Relaxed surfaces of SnPt3 (Pm-3m)

Miller indices refer to the conventional cell with roughly a = 4.0 Å. A slab's termination, or an adsorbate's site, needn't be the most stable one. Unless it was free, the lattice is the bulk crystal's, which may come from another functional.

A (311) slab (27 Pt and 9 Sn atoms), relaxed in PBEsol:
36
Lattice="5.6655 0 0 2.8328 9.3952 0 0 0 23.9431" pbc="T T F"
Sn 2.833 4.401 7.124
Pt 5.666 4.373 7.374
Pt 4.299 9.045 7.402
Pt 7.032 9.045 7.402
Sn 5.666 1.769 8.049
Pt 2.833 1.906 8.214
Pt 4.226 6.459 8.327
Pt 7.105 6.459 8.327
Pt 1.429 3.862 9.602
Pt 4.236 3.862 9.602
Pt 2.833 8.466 9.638
Sn 5.666 8.529 9.612
Pt 1.402 1.285 10.66
Pt 4.263 1.285 10.66
Sn 2.833 5.962 10.785
Pt 5.666 5.964 10.82
Pt 2.833 3.416 11.972
Sn 5.666 3.416 11.972
Pt 4.249 8.114 11.972
Pt 7.082 8.114 11.972
Pt 5.666 0.869 13.123
Sn 2.833 0.871 13.158
Pt 4.263 5.548 13.283
Pt 7.068 5.548 13.283
Pt 1.429 2.971 14.341
Pt 4.236 2.971 14.341
Sn 2.833 7.699 14.331
Pt 5.666 7.762 14.306
Pt 1.44 0.373 15.616
Pt 4.226 0.373 15.616
Pt 2.833 4.927 15.729
Sn 5.666 5.063 15.894
Pt 4.199 7.183 16.542
Pt 7.132 7.183 16.542
Pt 5.666 2.46 16.569
Sn 2.833 2.432 16.819

A (221) slab (48 Pt and 16 Sn atoms), relaxed in PBEsol:
64
Lattice="5.6655 0 0 0 16.9965 0 0 0 24.963" pbc="T T F"
Sn 2.833 15.801 7.201
Pt 0 15.876 7.359
Pt 1.405 13.595 7.923
Pt 4.261 13.595 7.923
Pt 1.368 4.998 8.007
Pt 4.298 4.998 8.007
Sn 0 11.283 8.241
Sn 2.833 2.732 8.359
Pt 2.833 11.35 8.549
Pt 0 2.698 8.567
Pt 1.439 0.439 9.071
Pt 4.226 0.439 9.071
Pt 1.395 9.122 9.158
Pt 4.271 9.122 9.158
Sn 2.833 6.853 9.336
Pt 0 6.703 9.653
Sn 0 15.067 9.901
Pt 2.833 15.084 9.935
Pt 1.427 4.297 10.554
Pt 4.238 4.297 10.554
Pt 1.404 12.71 10.566
Pt 4.261 12.71 10.566
Pt 2.833 1.914 11.041
Sn 0 1.889 11.128
Sn 2.833 10.402 11.158
Pt 0 10.388 11.276
Pt 1.427 7.968 11.706
Pt 4.238 7.968 11.706
Pt 1.416 16.582 11.839
Pt 4.25 16.582 11.839
Sn 0 5.714 12.398
Pt 2.833 5.671 12.45
Pt 0 14.158 12.513
Sn 2.833 14.115 12.565
Pt 1.417 3.247 13.124
Pt 4.248 3.247 13.124
Pt 1.406 11.861 13.257
Pt 4.26 11.861 13.257
Pt 2.833 9.441 13.687
Sn 2.833 0.943 13.835
Sn 0 9.428 13.805
Pt 0 0.919 13.922
Pt 1.428 7.119 14.397
Pt 4.237 7.119 14.397
Pt 1.406 15.532 14.409
Pt 4.26 15.532 14.409
Pt 0 4.745 15.028
Sn 2.833 4.762 15.062
Pt 2.833 13.126 15.31
Sn 0 12.976 15.627
Pt 1.438 10.708 15.805
Pt 4.227 10.708 15.805
Pt 1.393 2.394 15.892
Pt 4.272 2.394 15.892
Pt 2.833 0.135 16.396
Pt 0 8.48 16.414
Sn 0 0.1 16.604
Sn 2.833 8.546 16.722
Pt 1.428 6.235 17.04
Pt 4.238 6.235 17.04
Pt 1.465 14.831 16.956
Pt 4.201 14.831 16.956
Pt 2.833 3.953 17.604
Sn 0 4.029 17.762

A (221) slab (24 Pt and 8 Sn atoms), relaxed in PBEsol with the first 12 atoms held:
32
Lattice="5.6655 0 0 2.8328 8.4983 0 0 0 24.2953" pbc="T T F"
Pt 1.416 4.249 10.478
Pt 4.249 4.249 10.478
Pt 2.833 1.889 11.146
Sn 5.666 1.889 11.146
Pt 4.249 8.026 11.814
Pt 7.082 8.026 11.814
Pt 2.833 5.666 12.481
Sn 5.666 5.666 12.481
Pt 1.416 3.305 13.149
Pt 4.249 3.305 13.149
Sn 2.833 0.944 13.817
Pt 5.666 0.944 13.817
Sn 5.666 7.347 7.173
Pt 2.833 7.423 7.356
Pt 4.24 5.104 7.855
Pt 7.091 5.104 7.855
Sn 2.833 2.798 8.328
Pt 5.666 2.807 8.521
Pt 1.44 0.518 9.075
Pt 4.225 0.518 9.075
Sn 2.833 6.597 9.849
Pt 5.666 6.62 9.844
Pt 4.231 7.061 14.397
Pt 7.1 7.061 14.397
Pt 5.666 4.685 15.201
Sn 2.833 4.625 15.459
Pt 1.41 2.351 15.797
Pt 4.255 2.351 15.797
Pt 2.833 0.133 16.384
Sn 5.666 0.15 16.654
Pt 4.294 6.361 16.95
Pt 7.037 6.361 16.95

A (211) slab (21 Pt and 7 Sn atoms), relaxed in PBEsol with the first 12 atoms held:
28
Lattice="5.6655 0 0 0 6.9388 0 0 0 24.9107" pbc="T T F"
Pt 0 0 10.411
Sn 2.833 0 10.411
Pt 1.416 2.313 11.229
Pt 4.249 2.313 11.229
Sn 0 4.626 12.046
Pt 2.833 4.626 12.046
Pt 1.416 0 12.864
Pt 4.249 0 12.864
Pt 0 2.313 13.682
Sn 2.833 2.313 13.682
Pt 1.416 4.626 14.5
Pt 4.249 4.626 14.5
Sn 2.833 4.814 7.186
Pt 0 4.884 7.398
Pt 1.474 0.156 8.03
Pt 4.192 0.156 8.03
Sn 0 2.37 8.456
Pt 2.833 2.433 8.694
Pt 1.421 4.604 9.653
Pt 4.245 4.604 9.653
Pt 2.833 0.048 15.216
Sn 0 0.024 15.274
Pt 1.421 2.3 16.198
Pt 4.244 2.3 16.198
Pt 0 4.523 16.915
Sn 2.833 4.461 17.145
Pt 1.414 6.768 17.508
Pt 4.251 6.768 17.508

A (210) slab (42 Pt and 14 Sn atoms), relaxed in PBEsol:
56
Lattice="8.0122 0 0 0 8.958 0 0 0 26.8211" pbc="T T F"
Sn 0.015 5.438 7.299
Pt 2.04 0.85 7.505
Pt 0.028 8.007 8.133
Pt 1.872 3.616 8.154
Pt 6.11 3.775 8.29
Pt 3.98 8.099 8.316
Sn 4.152 1.938 8.645
Sn 7.898 1.818 8.669
Pt 2.044 6.262 8.866
Pt 5.969 6.421 8.947
Pt 6.052 0.201 9.691
Pt 3.965 4.548 9.743
Pt 0.039 4.528 10.018
Pt 1.941 8.898 9.952
Pt 2.057 2.647 10.686
Sn 7.991 7.172 10.711
Pt 5.956 2.73 10.798
Sn 3.995 7.142 10.779
Pt 4.021 0.878 11.527
Pt 7.996 0.954 11.569
Pt 5.961 5.368 11.639
Pt 2.051 5.386 11.663
Pt 6.018 8.064 12.438
Sn 3.972 3.573 12.496
Sn 0.025 3.554 12.577
Pt 1.996 8.094 12.562
Pt 2.007 1.824 13.387
Pt 6.013 1.759 13.434
Pt 0.002 6.274 13.364
Pt 4.008 6.267 13.458
Sn 4.031 0.03 14.244
Sn 7.978 0.01 14.326
Pt 6.002 4.447 14.259
Pt 2.012 4.477 14.383
Pt 1.955 7.173 15.182
Pt 6.057 7.155 15.158
Pt 3.989 2.629 15.252
Pt 0.014 2.705 15.294
Pt 1.95 0.854 16.023
Sn 8.001 5.4 16.042
Pt 6.063 0.936 16.135
Sn 3.985 5.369 16.11
Pt 4.045 8.013 16.803
Pt 5.948 3.643 16.869
Pt 2.046 3.382 17.13
Pt 7.971 7.993 17.078
Pt 1.963 6.12 17.874
Pt 6.05 6.279 17.955
Sn 0.146 1.645 18.176
Sn 3.891 1.765 18.152
Pt 7.986 4.443 18.505
Pt 2.104 8.766 18.531
Pt 4.034 4.534 18.688
Pt 5.878 8.926 18.667
Pt 6.047 2.733 19.317
Sn 4.021 7.103 19.522
